Relaxed surfaces of MoAlGe (F222)

Miller indices refer to the conventional cell with roughly a = 8.3 Å, b = 4.8 Å, c = 8.9 Å. A slab's termination, or an adsorbate's site, needn't be the most stable one. Unless it was free, the lattice is the bulk crystal's, which may come from another functional.

A (111) slab (4 Al, 4 Ge and 4 Mo atoms), relaxed in r2SCAN with the first 7 atoms held:
12
Lattice="4.8556 0 0 1.2083 4.8878 0 0 0 21.8709" pbc="T T F"
Al 1.118 3.106 6.151
Ge 2.612 0.816 6.911
Mo 3.597 3.171 7.345
Mo 4.867 0.19 8.261
Al 1.24 2.479 8.585
Ge 3.68 4.47 9.539
Al 3.638 1.887 9.832
Ge 1.215 3.917 10.686
Mo 1.195 1.29 11.078
Mo 3.667 3.274 11.997
Al 3.583 0.72 12.382
Ge 1.26 3.194 13.086

A (111) slab (4 Al, 4 Ge and 4 Mo atoms), relaxed in r2SCAN with the first 7 atoms held:
12
Lattice="4.8556 0 0 1.2083 4.8878 0 0 0 21.8709" pbc="T T F"
Ge 1.25 3.154 6.212
Al 3.613 0.718 6.967
Mo 3.658 3.276 7.357
Mo 1.231 1.281 8.267
Ge 1.198 3.883 8.598
Al 3.638 1.887 9.539
Ge 3.68 4.47 9.832
Al 1.219 2.402 10.669
Mo 0.039 0.129 11.143
Mo 3.586 3.132 11.994
Ge 2.606 0.779 12.447
Al 1.104 2.975 13.14

A (111) slab with CO added as an adsorbate (8 Al, 1 C, 8 Ge, 8 Mo and 1 O atoms), relaxed in r2SCAN with the first 14 atoms held:
26
Lattice="-3.6474 4.8878 0 -6.0639 -4.8878 0 0 0 21.8709" pbc="T T F"
Ge -4.814 -1.734 6.212
Ge -3.606 3.154 6.212
Al -6.098 0.718 6.967
Al -1.242 0.718 6.967
Mo -7.262 -1.612 7.357
Mo -2.406 -1.612 7.357
Mo -4.833 -3.606 8.267
Mo -3.625 1.281 8.267
Ge -4.865 -1.005 8.598
Ge -3.657 3.883 8.598
Al -7.281 -3.001 9.539
Al -6.073 1.887 9.539
Ge -7.24 -0.418 9.832
Ge -2.384 -0.418 9.832
Al -4.866 -2.474 10.695
Al -3.625 2.399 10.663
Mo -6.029 -4.729 11.119
Mo -4.821 0.129 11.095
Mo -7.305 -1.79 12.021
Mo -2.431 -1.788 12.22
Ge -7.159 0.739 12.315
Ge -2.282 0.779 12.389
Al -3.604 3.112 13.081
Al -4.958 -1.807 13.16
C -5.751 2.658 14.114
O -5.634 2.389 15.247

A (111) slab with CO added as an adsorbate (8 Al, 1 C, 8 Ge, 8 Mo and 1 O atoms), relaxed in r2SCAN with the first 14 atoms held:
26
Lattice="-3.6474 4.8878 0 -6.0639 -4.8878 0 0 0 21.8709" pbc="T T F"
Al -4.945 -1.782 6.151
Al -3.737 3.106 6.151
Ge -7.099 0.816 6.911
Ge -2.243 0.816 6.911
Mo -7.322 -1.716 7.345
Mo -2.467 -1.716 7.345
Mo -6.053 -4.698 8.261
Mo -4.844 0.19 8.261
Al -4.824 -2.408 8.585
Al -3.615 2.479 8.585
Ge -7.24 -0.418 9.539
Ge -2.384 -0.418 9.539
Al -7.281 -3.001 9.832
Al -6.073 1.887 9.832
Ge -4.875 -0.961 10.694
Ge -3.638 3.905 10.726
Mo -3.67 1.285 11.032
Mo -4.865 -3.616 11.064
Mo -7.27 -1.596 12.002
Mo -2.42 -1.604 12.215
Al -1.281 0.724 12.294
Al -6.123 0.72 12.395
Ge -4.922 -1.873 13.042
Ge -3.547 2.922 13.087
C -2.451 -0.954 14.087
O -2.476 -0.576 15.185

A (111) slab with CO added as an adsorbate (8 Al, 1 C, 8 Ge, 8 Mo and 1 O atoms), relaxed in r2SCAN with the first 14 atoms held:
26
Lattice="-3.6474 4.8878 0 -6.0639 -4.8878 0 0 0 21.8709" pbc="T T F"
Ge -4.814 -1.734 6.212
Ge -3.606 3.154 6.212
Al -6.098 0.718 6.967
Al -1.242 0.718 6.967
Mo -7.262 -1.612 7.357
Mo -2.406 -1.612 7.357
Mo -4.833 -3.606 8.267
Mo -3.625 1.281 8.267
Ge -4.865 -1.005 8.598
Ge -3.657 3.883 8.598
Al -7.281 -3.001 9.539
Al -6.073 1.887 9.539
Ge -7.24 -0.418 9.832
Ge -2.384 -0.418 9.832
Al -4.87 -2.464 10.688
Al -3.642 2.436 10.736
Mo -6.007 -4.709 11.117
Mo -4.817 0.134 11.093
Mo -7.267 -1.778 12.006
Mo -2.42 -1.748 12.212
Ge -7.148 0.768 12.321
Ge -2.268 0.816 12.366
Al -4.943 -1.835 13.165
Al -3.393 3.261 13.242
C -5.305 2.956 13.918
O -4.457 2.98 14.834

A (111) slab (8 Al, 8 Ge and 8 Mo atoms), relaxed in HSE06+D4 with the first 14 atoms held:
24
Lattice="-3.6474 4.8878 0 -6.0639 -4.8878 0 0 0 21.8709" pbc="T T F"
Ge -4.814 -1.734 6.212
Ge -3.606 3.154 6.212
Al -6.098 0.718 6.967
Al -1.242 0.718 6.967
Mo -7.262 -1.612 7.357
Mo -2.406 -1.612 7.357
Mo -4.833 -3.606 8.267
Mo -3.625 1.281 8.267
Ge -4.865 -1.005 8.598
Ge -3.657 3.883 8.598
Al -7.281 -3.001 9.539
Al -6.073 1.887 9.539
Ge -7.24 -0.418 9.832
Ge -2.384 -0.418 9.832
Al -4.863 -2.489 10.654
Al -3.654 2.398 10.654
Mo -5.985 -4.771 11.036
Mo -4.777 0.117 11.036
Mo -7.396 -1.73 11.979
Mo -2.54 -1.73 11.979
Ge -7.035 0.781 12.416
Ge -2.179 0.781 12.416
Al -5.012 -1.797 13.1
Al -3.804 3.091 13.1

A (111) slab with CO added as an adsorbate (8 Al, 1 C, 8 Ge, 8 Mo and 1 O atoms), relaxed in HSE06+D4 with the first 14 atoms held:
26
Lattice="-3.6474 4.8878 0 -6.0639 -4.8878 0 0 0 21.8709" pbc="T T F"
Ge -4.814 -1.734 6.212
Ge -3.606 3.154 6.212
Al -6.098 0.718 6.967
Al -1.242 0.718 6.967
Mo -7.262 -1.612 7.357
Mo -2.406 -1.612 7.357
Mo -4.833 -3.606 8.267
Mo -3.625 1.281 8.267
Ge -4.865 -1.005 8.598
Ge -3.657 3.883 8.598
Al -7.281 -3.001 9.539
Al -6.073 1.887 9.539
Ge -7.24 -0.418 9.832
Ge -2.384 -0.418 9.832
Al -3.625 2.389 10.637
Al -4.88 -2.486 10.678
Mo -4.806 0.125 11.021
Mo -6.023 -4.73 11.065
Mo -7.333 -1.799 11.995
Mo -2.461 -1.795 12.184
Ge -7.135 0.724 12.262
Ge -2.251 0.766 12.355
Al -3.63 3.141 13.023
Al -4.985 -1.741 13.108
C -5.818 2.591 14.057
O -5.712 2.292 15.175
